Relaxed crystal structures

Cu2HgSnSe3S (Cm), relaxed in HSE06:
{"group": "Cm", "cell": {"a": 8.209, "b": 8.24, "c": 6.997, "beta": 125.62}, "sites": [["Cu", "4b", 0, 0.2356, 0], ["Hg", "2a", 0.49, 0, 0.4825], ["Sn", "2a", 0.9979, 0, 0.4844], ["Se", "2a", 0.6146, 0, 0.2049], ["Se", "4b", 0.1335, 0.2421, 0.7646], ["S", "2a", 0.1008, 0, 0.2193]]}

Ca2Cu2HfS5 (C2/m), relaxed in HSE06:
{"group": "C2/m", "cell": {"a": 12.564, "b": 3.772, "c": 9.272, "beta": 117.04}, "sites": [["Ca", "4i", 0.1652, 0, 0.7088], ["Cu", "4i", 0.4325, 0, 0.6954], ["Hf", "2a", 0, 0, 0], ["S", "2d", 0, 0.5, 0.5], ["S", "4i", 0.1672, 0, 0.2887], ["S", "4i", 0.385, 0, 0.0619]]}

Ca2Cu2HfS5 (C2/m), relaxed in HSE06:
{"group": "C2/m", "cell": {"a": 15.073, "b": 3.885, "c": 14.814, "beta": 93.93}, "sites": [["Hf", "2a", 0, 0, 0], ["Hf", "2c", 0, 0, 0.5], ["Ca", "4i", 0.391, 0, 0.2077], ["Ca", "4i", 0.6162, 0, 0.2988], ["Cu", "4i", 0.2963, 0, 0.3965], ["Cu", "4i", 0.316, 0, 0.9831], ["S", "4i", 0.553, 0, 0.1062], ["S", "4i", 0.9792, 0, 0.326], ["S", "4i", 0.388, 0, 0.5137], ["S", "4i", 0.7705, 0, 0.7351], ["S", "4i", 0.1532, 0, 0.9301]]}

CuMg2InSe4 (I-42m), relaxed in HSE06:
{"group": "I-42m", "cell": {"a": 5.908, "c": 11.763}, "sites": [["Cu", "2a", 0, 0, 0], ["In", "2b", 0, 0, 0.5], ["Mg", "4d", 0, 0.5, 0.25], ["Se", "8i", 0.2408, 0.2408, 0.1225]]}
